Relaxed point defects in Ca2Sn2O5Cl2 (I4/mmm)

Each is one defect in a periodic cell, named by the atoms that it adds and removes. Nearby atoms may have rearranged, and its site needn't be the most stable one. Unless it was free, the lattice is the bulk crystal's, which may come from another functional.

One interstitial Ca atom (Ca19Cl18O45Sn18, charge +2), loosely relaxed in r2SCAN+rVV10:
100
Lattice="11.5494 0 0 0 11.5494 0 5.7747 5.7747 12.2502" pbc="T T T"
O 3.848 0.016 0.011
O 3.851 3.845 0.015
O 0.014 3.864 0.011
O 7.686 3.854 0.01
O 3.846 7.682 0.01
O 7.976 7.975 -0.001
O 11.277 7.972 0
O 7.975 11.271 -0.001
O 11.278 11.276 0
Ca 9.629 9.625 0.445
Sn 3.851 3.847 1.928
Sn 7.694 3.848 1.923
Sn 11.556 3.849 1.924
Sn 7.649 7.647 1.914
Sn 11.6 7.647 1.915
Sn 3.849 7.692 1.923
Sn 3.849 11.554 1.924
Sn 7.65 11.597 1.913
Sn 11.601 11.597 1.916
O 9.624 7.749 2.455
O 7.75 9.622 2.46
O 11.499 9.622 2.458
O 9.625 11.495 2.46
O 3.851 1.922 2.617
O 7.699 1.93 2.587
O 11.549 1.931 2.588
O 1.925 3.847 2.615
O 5.776 3.848 2.615
O 9.624 3.848 2.593
O 3.85 5.773 2.614
O 7.698 5.766 2.589
O 11.552 5.765 2.592
O 1.932 7.694 2.59
O 5.766 7.697 2.586
O 3.848 9.623 2.592
O 5.768 11.548 2.588
O 1.933 11.55 2.592
Ca 9.624 1.925 4.018
Ca 9.624 5.771 4.018
Ca 1.925 9.622 4.019
Ca 5.772 9.621 4.017
Ca 9.625 9.62 4.008
Ca 1.94 1.939 4.055
Ca 5.762 1.938 4.053
Ca 1.94 5.758 4.054
Ca 5.761 5.759 4.052
Cl 7.716 7.715 5.034
Cl 11.531 7.715 5.034
Cl 7.716 11.531 5.032
Cl 11.529 11.531 5.033
Cl 7.709 3.849 5.099
Cl 11.538 3.849 5.099
Cl 3.852 3.85 5.139
Cl 3.85 7.708 5.099
Cl 3.85 11.537 5.099
Cl 9.627 9.621 7.135
Cl 5.796 5.791 7.159
Cl 9.627 5.786 7.154
Cl 13.46 5.79 7.157
Cl 5.792 9.622 7.154
Cl 13.463 9.621 7.153
Cl 5.797 13.452 7.155
Cl 9.627 13.458 7.153
Cl 13.458 13.452 7.154
Ca 11.544 7.706 8.25
Ca 15.402 7.702 8.238
Ca 7.71 11.54 8.249
Ca 11.544 11.541 8.249
Ca 15.402 11.544 8.236
Ca 7.705 15.397 8.238
Ca 11.547 15.397 8.236
Ca 15.401 15.394 8.205
Ca 7.709 7.706 8.251
O 7.699 5.77 9.695
O 11.555 5.77 9.695
O 15.401 5.755 9.659
O 5.774 7.694 9.698
O 9.627 7.695 9.666
O 13.48 7.694 9.695
O 7.7 9.622 9.668
O 11.553 9.623 9.666
O 15.401 9.623 9.661
O 5.775 11.55 9.692
O 9.627 11.548 9.667
O 13.479 11.549 9.692
O 7.699 13.474 9.694
O 11.554 13.474 9.694
O 15.401 13.486 9.661
O 5.762 15.396 9.661
O 9.627 15.397 9.662
O 13.489 15.396 9.658
Sn 5.78 5.774 10.324
Sn 9.627 5.773 10.344
Sn 13.473 5.775 10.323
Sn 5.776 9.623 10.344
Sn 9.626 9.621 10.35
Sn 13.476 9.622 10.343
Sn 5.78 13.467 10.323
Sn 9.626 13.471 10.342
Sn 13.472 13.467 10.322

One interstitial Sn atom (Ca18Cl18O45Sn19, charge +4), loosely relaxed in r2SCAN+rVV10:
100
Lattice="11.5494 0 0 0 11.5494 0 5.7747 5.7747 12.2502" pbc="T T T"
O 3.84 3.846 0.042
O 7.747 3.819 0.031
O 11.499 3.928 0.032
O 3.868 7.715 0.03
O 3.88 11.523 0.03
Sn 9.62 9.622 0.771
Sn 7.713 3.847 1.936
Sn 11.535 3.854 1.936
Sn 7.603 7.625 1.878
Sn 11.64 7.623 1.879
Sn 3.85 7.697 1.937
Sn 3.851 11.551 1.936
Sn 7.603 11.621 1.879
Sn 11.64 11.617 1.881
Sn 3.85 3.85 1.952
O 9.622 7.931 2.243
O 9.623 11.313 2.243
O 7.793 9.623 2.305
O 11.458 9.62 2.317
O 3.85 1.921 2.634
O 7.756 1.911 2.575
O 11.49 1.913 2.56
O 5.799 3.849 2.628
O 1.9 3.85 2.628
O 3.851 5.778 2.636
O 7.756 5.784 2.569
O 11.491 5.787 2.583
O 1.931 7.707 2.583
O 5.767 7.711 2.59
O 3.848 9.624 2.628
O 1.931 11.539 2.582
O 5.767 11.538 2.592
O 9.624 3.849 2.659
Ca 1.94 1.944 4.073
Ca 5.762 1.943 4.078
Ca 9.625 1.972 4.106
Ca 9.624 5.726 4.11
Ca 1.94 5.757 4.078
Ca 5.762 5.756 4.077
Ca 1.956 9.623 4.071
Ca 5.738 9.624 4.078
Ca 9.625 9.623 4.089
Cl 7.753 7.74 4.943
Cl 7.754 11.506 4.945
Cl 11.495 11.511 4.94
Cl 11.494 7.742 4.95
Cl 11.542 3.846 5.101
Cl 3.851 3.851 5.136
Cl 7.706 3.851 5.102
Cl 3.848 7.711 5.096
Cl 3.847 11.537 5.095
Cl 5.835 5.829 7.132
Cl 13.424 5.826 7.128
Cl 9.627 9.62 7.145
Cl 5.835 13.416 7.126
Cl 13.422 13.414 7.128
Cl 9.625 5.807 7.16
Cl 5.82 9.617 7.154
Cl 13.434 9.621 7.155
Cl 9.627 13.432 7.158
Ca 3.854 3.847 8.106
Ca 15.402 7.71 8.231
Ca 15.401 11.531 8.225
Ca 7.717 15.395 8.235
Ca 11.537 15.396 8.229
Ca 7.707 7.704 8.306
Ca 11.545 7.705 8.299
Ca 7.709 11.538 8.3
Ca 11.546 11.536 8.302
O 15.402 5.745 9.583
O 15.401 9.621 9.642
O 15.401 13.495 9.58
O 5.754 15.394 9.578
O 9.628 15.394 9.65
O 13.5 15.396 9.574
O 11.57 5.754 9.745
O 9.626 7.686 9.699
O 13.496 7.676 9.748
O 7.69 9.621 9.703
O 11.561 9.619 9.704
O 5.758 11.566 9.74
O 9.627 11.553 9.698
O 11.57 13.488 9.746
O 7.684 5.752 9.756
O 5.758 7.678 9.767
O 13.496 11.564 9.755
O 7.684 13.487 9.754
Sn 5.743 5.734 10.291
Sn 13.508 5.736 10.286
Sn 5.742 13.503 10.288
Sn 13.509 13.506 10.286
Sn 9.629 5.759 10.362
Sn 5.762 9.626 10.365
Sn 9.625 9.62 10.377
Sn 13.49 9.619 10.363
Sn 9.628 13.479 10.363
O 13.919 13.937 12.24
O 16.875 13.936 12.241
O 13.919 16.858 12.24
O 16.877 16.852 12.243

One interstitial Sn atom (Ca18Cl18O45Sn19, charge +2), loosely relaxed in r2SCAN+rVV10:
100
Lattice="11.5494 0 0 0 11.5494 0 5.7747 5.7747 12.2502" pbc="T T T"
O 3.85 0.017 0.01
O 3.85 3.845 0.016
O 0.015 3.863 0.011
O 7.685 3.851 0.011
O 3.846 7.68 0.01
O 11.357 7.891 -0.001
O 7.894 11.353 -0.001
O 11.355 11.353 -0.001
Sn 9.627 9.622 0.195
Sn 3.85 3.848 1.931
Sn 7.694 3.848 1.926
Sn 11.555 3.85 1.926
Sn 11.596 7.65 1.938
Sn 3.849 7.693 1.926
Sn 7.652 7.651 1.938
Sn 3.85 11.555 1.926
Sn 7.651 11.595 1.938
Sn 11.599 11.596 1.939
O 9.624 7.727 2.487
O 7.725 9.623 2.49
O 11.52 9.623 2.485
O 9.625 11.518 2.486
O 3.849 1.924 2.618
O 7.697 1.934 2.602
O 11.552 1.935 2.601
O 1.925 3.849 2.617
O 5.775 3.849 2.616
O 9.625 3.847 2.598
O 3.849 5.773 2.616
O 7.696 5.762 2.602
O 11.553 5.763 2.605
O 1.935 7.695 2.603
O 5.763 7.695 2.602
O 3.849 9.623 2.596
O 1.936 11.552 2.603
O 5.763 11.553 2.603
Ca 9.625 1.936 4.033
Ca 9.625 5.762 4.031
Ca 1.936 9.623 4.032
Ca 5.763 9.623 4.031
Ca 9.623 9.62 3.994
Ca 1.942 1.942 4.055
Ca 5.758 1.941 4.054
Ca 1.943 5.756 4.056
Ca 5.758 5.756 4.054
Cl 7.711 7.711 5.043
Cl 11.535 7.712 5.043
Cl 7.713 11.535 5.041
Cl 11.534 11.535 5.041
Cl 11.547 3.849 5.114
Cl 3.851 3.851 5.147
Cl 7.702 3.85 5.114
Cl 3.85 7.702 5.114
Cl 3.849 11.546 5.113
Cl 9.627 5.787 7.145
Cl 5.793 9.62 7.145
Cl 9.626 9.62 7.128
Cl 13.462 9.62 7.144
Cl 9.628 13.456 7.144
Cl 5.791 5.785 7.172
Cl 13.466 5.785 7.172
Cl 5.791 13.459 7.169
Cl 13.463 13.458 7.17
Ca 7.718 7.713 8.238
Ca 11.537 7.714 8.236
Ca 15.402 7.711 8.23
Ca 7.719 11.531 8.235
Ca 11.535 11.53 8.235
Ca 15.401 11.533 8.226
Ca 7.715 15.396 8.229
Ca 11.538 15.397 8.227
Ca 15.402 15.396 8.222
O 7.708 5.773 9.672
O 11.546 5.772 9.671
O 15.402 5.761 9.68
O 5.778 7.703 9.675
O 9.628 7.696 9.665
O 13.476 7.701 9.673
O 7.701 9.622 9.666
O 11.552 9.621 9.666
O 15.402 9.622 9.664
O 5.779 11.541 9.668
O 9.628 11.546 9.665
O 13.475 11.54 9.669
O 7.707 13.469 9.671
O 11.546 13.47 9.671
O 15.401 13.481 9.678
O 5.768 15.396 9.68
O 9.628 15.396 9.665
O 13.487 15.395 9.678
Sn 5.797 5.791 10.302
Sn 9.627 5.773 10.343
Sn 13.457 5.789 10.303
Sn 5.778 9.623 10.344
Sn 13.475 9.622 10.343
Sn 5.795 13.451 10.303
Sn 9.626 13.469 10.343
Sn 13.458 13.451 10.303
Sn 9.626 9.621 10.351
O 13.667 13.665 12.249

One interstitial Sn atom (Ca18Cl18O45Sn19, charge +3, atomic moments summing to 0.8 μB), relaxed in r2SCAN+rVV10:
100
Lattice="11.5494 0 0 0 11.5494 0 5.7747 5.7747 12.2502" pbc="T T T"
O 3.885 0.055 0.023
O 3.832 3.833 0.033
O 7.778 3.791 0.027
O 11.466 3.962 0.028
O 3.894 7.622 0.023
Sn 9.622 9.622 0.401
Sn 3.849 3.849 1.944
Sn 7.734 3.845 1.938
Sn 11.513 3.855 1.937
Sn 3.851 7.673 1.934
Sn 7.596 7.684 1.924
Sn 11.644 7.68 1.925
Sn 3.852 11.574 1.934
Sn 7.598 11.565 1.923
Sn 11.646 11.559 1.927
O 9.621 8.119 2.111
O 9.622 11.128 2.114
O 7.815 1.884 2.573
O 11.43 1.888 2.553
O 3.851 1.955 2.647
O 1.872 3.848 2.612
O 5.826 3.849 2.611
O 3.849 5.742 2.647
O 7.816 5.811 2.559
O 11.433 5.814 2.584
O 1.959 7.634 2.611
O 5.739 7.634 2.625
O 3.848 9.624 2.579
O 7.553 9.625 2.559
O 11.691 9.62 2.565
O 1.959 11.614 2.612
O 5.74 11.613 2.624
O 9.623 3.849 2.697
Ca 9.621 9.621 4.007
Ca 1.934 1.95 4.067
Ca 5.771 1.949 4.072
Ca 9.624 1.992 4.143
Ca 1.932 5.749 4.07
Ca 5.769 5.747 4.07
Ca 9.622 5.706 4.148
Ca 1.967 9.623 4.063
Ca 5.731 9.625 4.066
Cl 7.777 7.702 4.984
Cl 11.472 7.707 4.991
Cl 7.778 11.542 4.989
Cl 11.472 11.547 4.978
Cl 11.558 3.847 5.124
Cl 3.852 3.851 5.147
Cl 7.692 3.852 5.124
Cl 3.848 7.701 5.115
Cl 3.848 11.548 5.115
Cl 5.816 5.818 7.15
Cl 13.442 5.814 7.142
Cl 5.819 9.616 7.14
Cl 9.627 9.621 7.141
Cl 13.436 9.624 7.14
Cl 5.815 13.43 7.142
Cl 13.441 13.425 7.144
Cl 9.624 5.786 7.161
Cl 9.626 13.456 7.159
Ca 15.404 7.705 8.233
Ca 15.4 11.537 8.228
Ca 3.851 15.394 8.16
Ca 7.721 15.396 8.237
Ca 11.531 15.397 8.229
Ca 7.71 7.715 8.276
Ca 11.541 7.716 8.266
Ca 7.713 11.53 8.267
Ca 11.542 11.527 8.271
O 15.402 5.748 9.644
O 15.401 9.622 9.639
O 15.399 13.492 9.644
O 5.771 15.393 9.595
O 13.48 15.397 9.594
O 7.704 5.768 9.705
O 11.549 5.77 9.691
O 5.767 7.69 9.736
O 9.625 7.698 9.676
O 13.487 7.687 9.708
O 7.689 9.622 9.697
O 11.561 9.62 9.699
O 9.627 11.543 9.676
O 5.767 11.556 9.699
O 13.485 11.552 9.724
O 7.705 13.473 9.705
O 11.549 13.473 9.691
O 9.627 15.395 9.682
Sn 5.78 5.753 10.286
Sn 13.471 5.758 10.281
Sn 5.779 13.481 10.284
Sn 13.47 13.486 10.283
Sn 9.629 5.774 10.356
Sn 5.763 9.629 10.362
Sn 9.625 9.62 10.367
Sn 13.488 9.617 10.359
Sn 9.629 13.466 10.356
O 13.709 13.866 12.238
O 17.089 13.86 12.239
O 13.712 16.935 12.238
O 17.09 16.927 12.241

O in place of one Cl atom (Ca18Cl17O46Sn18, charge -1), loosely relaxed in r2SCAN+rVV10:
99
Lattice="11.5494 0 0 0 11.5494 0 5.7747 5.7747 12.2502" pbc="T T T"
O 3.82 3.832 0.032
O 7.72 3.823 0.032
O 3.824 7.722 0.031
O 7.72 7.726 0.031
O 11.561 11.544 0.108
Sn 11.549 3.898 1.88
Sn 11.549 7.653 1.879
Sn 3.894 11.553 1.879
Sn 7.649 11.552 1.879
Sn 3.838 3.841 1.961
Sn 7.708 3.842 1.961
Sn 3.839 7.71 1.961
Sn 7.708 7.712 1.96
Sn 11.546 11.55 2.079
O 11.548 2.005 2.453
O 11.547 9.546 2.459
O 2.001 11.549 2.459
O 9.542 11.549 2.452
O 3.859 1.922 2.611
O 7.685 1.922 2.611
O 1.918 3.865 2.611
O 5.773 3.859 2.618
O 9.628 3.864 2.609
O 3.856 5.776 2.619
O 7.689 5.777 2.617
O 11.549 5.776 2.639
O 1.919 7.688 2.609
O 5.773 7.693 2.618
O 9.628 7.689 2.609
O 3.861 9.631 2.608
O 7.683 9.632 2.609
O 5.771 11.553 2.638
Ca 5.773 1.931 4.033
Ca 1.927 5.777 4.033
Ca 5.774 5.777 4.037
Ca 9.62 5.777 4.03
Ca 5.773 9.623 4.031
Ca 13.35 9.746 3.984
Ca 9.745 9.751 3.982
Ca 9.75 13.346 3.982
Ca 13.346 13.351 3.983
O 11.547 11.551 4.216
Cl 3.832 3.837 5.134
Cl 7.715 3.837 5.133
Cl 11.547 3.846 5.133
Cl 3.834 7.718 5.133
Cl 7.715 7.718 5.133
Cl 11.547 7.709 5.134
Cl 3.84 11.551 5.134
Cl 7.702 11.553 5.133
Cl 9.692 9.691 7.12
Cl 13.407 9.689 7.123
Cl 9.692 13.404 7.12
Cl 13.407 13.405 7.121
Cl 5.776 5.775 7.181
Cl 9.602 5.773 7.162
Cl 13.498 5.775 7.164
Cl 5.775 9.599 7.163
Cl 5.776 13.496 7.164
Ca 11.548 7.723 8.211
Ca 7.724 11.547 8.21
Ca 15.373 11.547 8.21
Ca 11.547 15.373 8.209
Ca 7.691 7.691 8.252
Ca 15.409 7.69 8.254
Ca 11.548 11.548 8.307
Ca 7.692 15.407 8.253
Ca 15.408 15.408 8.253
O 11.549 5.772 9.573
O 9.625 7.707 9.642
O 13.473 7.706 9.643
O 7.707 9.625 9.642
O 15.39 9.624 9.644
O 5.773 11.549 9.573
O 7.707 13.471 9.642
O 15.389 13.471 9.641
O 9.626 15.389 9.644
O 13.471 15.388 9.641
O 7.697 5.774 9.706
O 15.404 5.773 9.711
O 5.775 7.696 9.71
O 11.548 9.62 9.698
O 9.622 11.547 9.697
O 13.475 11.547 9.697
O 11.548 13.474 9.696
O 5.775 15.402 9.707
Sn 9.647 5.773 10.311
Sn 13.451 5.772 10.31
Sn 5.774 9.647 10.312
Sn 5.773 13.451 10.31
Sn 5.777 5.774 10.444
Sn 9.618 9.617 10.365
Sn 13.478 9.617 10.365
Sn 9.618 13.476 10.364
Sn 13.478 13.477 10.364
O 9.853 5.783 12.215
O 13.243 5.775 12.214
O 5.773 9.86 12.216
O 5.77 13.248 12.214

O in place of one Ca atom (Ca17Cl18O46Sn18, charge -2), loosely relaxed in r2SCAN+rVV10:
99
Lattice="11.5494 0 0 0 11.5494 0 5.7747 5.7747 12.2502" pbc="T T T"
O 3.112 7.87 0.061
Sn 7.755 7.736 1.816
Sn 3.825 3.826 1.863
Sn 7.718 3.803 1.859
Sn 11.548 3.835 1.885
Sn 3.766 7.725 1.867
Sn 11.549 7.696 1.885
Sn 3.84 11.539 1.885
Sn 7.695 11.546 1.885
Sn 11.548 11.549 1.921
O 7.712 5.777 2.414
O 5.766 7.711 2.351
O 5.771 3.842 2.485
O 3.827 5.779 2.482
O 3.845 1.912 2.575
O 7.693 1.903 2.618
O 11.547 1.925 2.587
O 1.918 3.836 2.588
O 9.625 3.832 2.581
O 11.545 5.76 2.554
O 9.642 7.7 2.632
O 3.828 9.623 2.601
O 7.702 9.625 2.591
O 11.547 9.619 2.559
O 1.928 11.548 2.575
O 5.766 11.536 2.558
O 9.614 11.549 2.559
O 1.883 7.699 2.683
Ca 5.779 5.788 3.836
Ca 1.922 1.912 4.034
Ca 5.767 1.918 3.989
Ca 9.622 1.91 4.039
Ca 1.915 5.761 3.999
Ca 9.614 5.769 3.965
Ca 5.772 9.603 3.955
Ca 9.629 9.624 4.026
Ca 13.452 9.632 4.053
Cl 3.895 3.895 5.003
Cl 7.65 3.915 4.99
Cl 7.64 7.645 4.999
Cl 3.915 7.652 5.01
Cl 11.539 11.536 5.021
Cl 11.542 3.864 5.069
Cl 11.528 7.68 5.115
Cl 3.867 11.531 5.062
Cl 7.678 11.517 5.064
Cl 9.608 5.748 7.112
Cl 5.787 5.755 7.127
Cl 13.498 5.753 7.087
Cl 5.782 9.594 7.102
Cl 9.577 9.574 7.133
Cl 13.533 9.583 7.131
Cl 5.781 13.476 7.056
Cl 9.55 13.516 7.058
Cl 13.541 13.499 7.063
Ca 7.728 7.678 8.226
Ca 15.407 7.669 8.21
Ca 11.551 7.771 8.229
Ca 7.758 11.542 8.212
Ca 11.558 15.299 8.184
Ca 7.706 15.374 8.188
Ca 15.395 15.399 8.182
Ca 15.34 11.509 8.252
O 11.751 13.294 9.416
O 15.437 13.513 9.521
O 7.729 5.712 9.647
O 11.551 5.745 9.577
O 5.816 7.653 9.633
O 9.622 7.673 9.643
O 13.483 7.657 9.598
O 15.431 9.516 9.608
O 7.703 9.579 9.606
O 5.766 11.523 9.625
O 7.627 13.509 9.573
O 9.677 15.316 9.64
O 5.766 15.399 9.65
O 13.465 15.379 9.637
O 15.406 5.757 9.657
O 11.571 9.543 9.777
O 9.431 11.582 9.842
O 13.814 11.519 10.048
Sn 9.654 5.736 10.291
Sn 5.791 5.751 10.325
Sn 13.467 5.752 10.297
Sn 5.791 9.595 10.29
Sn 9.648 9.642 10.288
Sn 13.49 9.583 10.33
Sn 5.747 13.456 10.302
Sn 13.582 13.467 10.378
Sn 9.457 13.463 10.46
O 11.44 13.445 10.958
O 5.806 5.799 12.249
O 13.578 9.216 12.231
O 9.467 9.473 12.21
O 17.307 9.583 12.217
O 17.249 13.364 12.222
O 14.051 13.783 12.237
O 9.669 17.224 12.218
O 13.381 17.28 12.22

O in place of one Ca atom (Ca17Cl18O46Sn18, charge -4), loosely relaxed in r2SCAN+rVV10:
99
Lattice="11.5494 0 0 0 11.5494 0 5.7747 5.7747 12.2502" pbc="T T T"
O 3.729 3.397 0.004
Sn 7.495 7.728 1.441
Sn 7.65 3.819 1.818
Sn 3.751 7.748 1.822
Sn 11.438 7.691 1.822
Sn 7.625 11.556 1.848
Sn 3.772 3.803 1.878
Sn 11.49 3.842 1.871
Sn 3.793 11.56 1.903
Sn 11.486 11.563 1.9
O 7.601 5.808 2.277
O 3.776 5.773 2.405
O 7.592 9.594 2.392
O 5.72 3.823 2.479
O 9.56 3.852 2.537
O 11.492 5.757 2.533
O 5.676 7.727 2.532
O 9.543 7.694 2.538
O 11.488 9.623 2.493
O 9.548 11.546 2.515
O 7.647 1.916 2.587
O 11.477 1.933 2.58
O 1.859 3.83 2.578
O 1.834 7.708 2.608
O 3.773 9.65 2.603
O 1.865 11.567 2.551
O 5.719 11.568 2.567
O 3.784 1.91 2.651
Ca 5.746 5.813 3.81
Ca 9.506 5.835 3.845
Ca 1.864 5.793 3.939
Ca 5.746 9.591 3.935
Ca 9.514 9.561 3.867
Ca 5.737 1.924 4.006
Ca 9.56 1.916 4.012
Ca 13.39 9.614 3.997
Ca 13.407 1.914 4.052
Cl 7.629 3.952 4.931
Cl 3.871 3.947 4.968
Cl 11.489 3.887 5.029
Cl 3.838 7.648 5.039
Cl 7.64 7.664 5.039
Cl 7.663 11.475 4.993
Cl 11.476 11.511 4.97
Cl 11.471 7.692 5.08
Cl 3.834 11.508 5.061
Cl 5.81 13.491 7.026
Cl 9.522 13.528 6.994
Cl 13.59 13.545 6.976
Cl 5.806 5.729 7.149
Cl 9.602 5.723 7.125
Cl 13.487 5.74 7.078
Cl 5.796 9.595 7.102
Cl 13.51 9.592 7.119
Cl 9.588 9.615 7.176
Ca 3.879 7.679 8.171
Ca 7.752 7.682 8.211
Ca 11.551 7.766 8.211
Ca 11.593 15.275 8.17
Ca 15.329 11.564 8.278
Ca 15.402 15.342 8.26
Ca 7.891 11.617 8.413
Ca 7.787 15.299 8.352
O 11.671 13.406 9.396
O 13.523 7.668 9.548
O 11.578 5.79 9.56
O 15.423 5.77 9.635
O 5.832 7.663 9.607
O 9.625 7.655 9.626
O 15.442 9.53 9.599
O 7.742 9.577 9.647
O 5.793 11.496 9.6
O 7.71 13.487 9.645
O 15.448 13.479 9.555
O 7.75 5.721 9.686
O 9.769 15.333 9.738
O 5.78 15.401 9.681
O 13.48 15.379 9.677
O 11.574 9.479 9.799
O 13.725 11.519 9.964
O 9.52 11.56 10.148
Sn 9.691 5.734 10.312
Sn 5.803 5.76 10.3
Sn 13.483 5.764 10.263
Sn 5.804 9.597 10.274
Sn 13.498 9.589 10.294
Sn 5.801 13.436 10.3
Sn 9.674 9.587 10.361
Sn 13.424 13.441 10.501
Sn 10.078 13.438 10.602
O 11.916 13.349 12.017
O 9.739 5.787 12.242
O 17.309 5.826 12.227
O 13.369 5.865 12.184
O 13.624 9.23 12.198
O 5.787 9.496 12.205
O 5.999 13.193 12.208
O 14.515 13.722 12.172
O 9.055 13.834 12.231

O in place of one Ca atom (Ca17Cl18O46Sn18, charge -1, atomic moments summing to 0.8 μB), loosely relaxed in r2SCAN+rVV10:
99
Lattice="11.5494 0 0 0 11.5494 0 5.7747 5.7747 12.2502" pbc="T T T"
O 8.288 7.948 0.038
O 3.077 7.9 0.095
Sn 3.822 3.832 1.871
Sn 7.715 3.82 1.875
Sn 11.545 3.837 1.873
Sn 3.756 7.728 1.9
Sn 7.753 7.729 1.884
Sn 11.545 7.696 1.882
Sn 3.842 11.533 1.877
Sn 7.69 11.54 1.878
Sn 11.547 11.55 1.882
O 5.757 7.706 2.357
O 5.767 3.853 2.505
O 3.822 5.782 2.506
O 7.704 5.78 2.479
O 11.544 5.76 2.547
O 11.544 9.624 2.534
O 1.925 11.549 2.549
O 9.614 11.546 2.532
O 3.85 1.909 2.555
O 7.686 1.906 2.581
O 11.543 1.921 2.562
O 1.914 3.836 2.585
O 9.625 3.838 2.583
O 3.829 9.625 2.62
O 7.697 9.627 2.606
O 5.765 11.533 2.565
O 1.871 7.698 2.691
O 9.649 7.699 2.652
Ca 5.768 5.785 3.882
Ca 1.913 1.907 4.006
Ca 5.767 1.917 3.98
Ca 9.626 1.905 4.011
Ca 1.905 5.758 4
Ca 9.626 5.762 3.985
Ca 5.766 9.614 3.978
Ca 9.642 9.636 4.03
Ca 13.437 9.639 4.05
Cl 3.872 3.873 5.032
Cl 7.667 3.885 5.023
Cl 3.899 7.653 5.044
Cl 7.642 7.653 5.023
Cl 11.539 11.545 5.01
Cl 11.544 3.849 5.074
Cl 11.533 7.678 5.124
Cl 3.846 11.546 5.075
Cl 7.694 11.537 5.07
Cl 5.785 13.468 7.031
Cl 9.62 5.742 7.114
Cl 13.483 5.741 7.108
Cl 5.786 5.758 7.118
Cl 5.783 9.595 7.099
Cl 9.577 9.563 7.139
Cl 13.53 9.565 7.138
Cl 9.6 13.517 7.115
Cl 13.496 13.504 7.136
Ca 7.706 3.833 8.132
Ca 3.867 3.853 8.12
Ca 11.55 15.336 8.115
Ca 7.735 7.683 8.212
Ca 15.393 7.679 8.196
Ca 11.549 7.778 8.218
Ca 7.773 11.523 8.17
Ca 15.357 11.499 8.164
O 7.602 13.504 9.498
O 15.514 13.496 9.458
O 7.741 5.698 9.62
O 11.556 5.722 9.556
O 15.39 5.725 9.629
O 5.798 7.658 9.608
O 13.483 7.662 9.622
O 7.714 9.589 9.603
O 15.414 9.566 9.611
O 5.78 11.52 9.617
O 5.775 15.393 9.628
O 9.631 7.669 9.662
O 11.777 13.268 9.723
O 9.718 15.276 9.667
O 13.437 15.325 9.658
O 11.566 9.563 9.766
O 9.488 11.613 9.832
O 13.668 11.569 9.891
Sn 5.791 5.748 10.286
Sn 9.66 5.728 10.288
Sn 13.462 5.744 10.286
Sn 5.791 9.6 10.281
Sn 13.477 9.605 10.306
Sn 9.653 9.651 10.289
Sn 5.778 13.448 10.293
Sn 13.782 13.476 10.406
Sn 9.327 13.465 10.483
O 11.379 13.374 11.026
O 5.812 5.798 12.209
O 13.622 9.416 12.226
O 9.476 9.539 12.215
O 5.78 9.564 12.206
O 17.222 13.347 12.21
O 9.693 17.145 12.211
O 13.369 17.242 12.21

O in place of one Ca atom (Ca17Cl18O46Sn18, charge -3, atomic moments summing to 0.9 μB), loosely relaxed in r2SCAN+rVV10:
99
Lattice="11.5494 0 0 0 11.5494 0 5.7747 5.7747 12.2502" pbc="T T T"
O 3.257 7.994 0.006
Sn 7.509 7.727 1.461
Sn 7.648 3.822 1.82
Sn 11.433 7.688 1.835
Sn 7.622 11.554 1.843
Sn 3.769 3.81 1.885
Sn 11.486 3.845 1.872
Sn 3.739 7.739 1.853
Sn 3.79 11.555 1.9
Sn 11.484 11.561 1.898
O 7.599 5.811 2.285
O 3.773 5.772 2.439
O 7.593 9.593 2.395
O 5.718 3.826 2.48
O 9.556 3.851 2.539
O 5.681 7.723 2.515
O 11.482 9.621 2.497
O 9.543 11.547 2.511
O 3.784 1.909 2.636
O 7.641 1.916 2.574
O 11.474 1.933 2.579
O 1.856 3.83 2.581
O 11.486 5.757 2.551
O 1.825 7.704 2.63
O 9.535 7.692 2.555
O 3.77 9.645 2.61
O 1.864 11.562 2.553
O 5.716 11.561 2.567
Ca 5.749 5.81 3.818
Ca 9.497 5.825 3.856
Ca 5.749 9.588 3.932
Ca 9.51 9.568 3.872
Ca 5.737 1.925 3.992
Ca 9.554 1.917 4.003
Ca 13.407 1.914 4.042
Ca 13.41 5.784 3.954
Ca 13.384 9.616 4.001
Cl 7.62 3.944 4.941
Cl 3.881 3.938 4.98
Cl 11.488 3.883 5.044
Cl 3.849 7.647 5.046
Cl 7.658 11.48 5.007
Cl 11.472 11.514 4.974
Cl 7.635 7.662 5.054
Cl 11.463 7.687 5.097
Cl 3.84 11.511 5.069
Cl 9.534 13.52 7.01
Cl 13.586 13.536 6.987
Cl 9.596 5.712 7.14
Cl 13.495 5.739 7.086
Cl 5.798 9.6 7.117
Cl 13.508 9.59 7.126
Cl 5.818 13.487 7.053
Cl 5.808 5.721 7.169
Cl 9.594 9.617 7.189
Ca 11.588 15.296 8.092
Ca 3.882 7.685 8.164
Ca 7.749 7.686 8.201
Ca 11.547 7.758 8.182
Ca 15.338 11.558 8.217
Ca 15.411 15.341 8.229
Ca 7.885 11.614 8.346
Ca 7.788 15.292 8.332
O 11.697 13.452 9.405
O 11.576 5.767 9.543
O 13.519 7.668 9.549
O 15.422 5.756 9.632
O 5.834 7.67 9.614
O 9.623 7.656 9.632
O 15.435 9.565 9.605
O 5.793 11.51 9.587
O 15.441 13.461 9.571
O 7.755 5.704 9.68
O 7.745 9.615 9.652
O 7.727 13.463 9.675
O 5.785 15.38 9.686
O 13.479 15.367 9.673
O 11.572 9.476 9.785
O 9.779 15.307 9.757
O 13.647 11.539 9.878
O 9.606 11.588 10.033
Sn 9.693 5.734 10.314
Sn 5.805 5.756 10.303
Sn 13.48 5.766 10.262
Sn 5.805 9.608 10.281
Sn 9.668 9.593 10.347
Sn 13.498 9.589 10.283
Sn 5.802 13.427 10.328
Sn 13.485 13.457 10.523
Sn 10.09 13.449 10.654
O 11.919 13.371 11.97
O 5.765 5.82 12.225
O 9.743 5.775 12.238
O 13.342 5.846 12.177
O 9.501 9.266 12.245
O 13.613 9.288 12.188
O 5.776 9.512 12.206
O 5.998 13.167 12.224
O 14.538 13.691 12.198
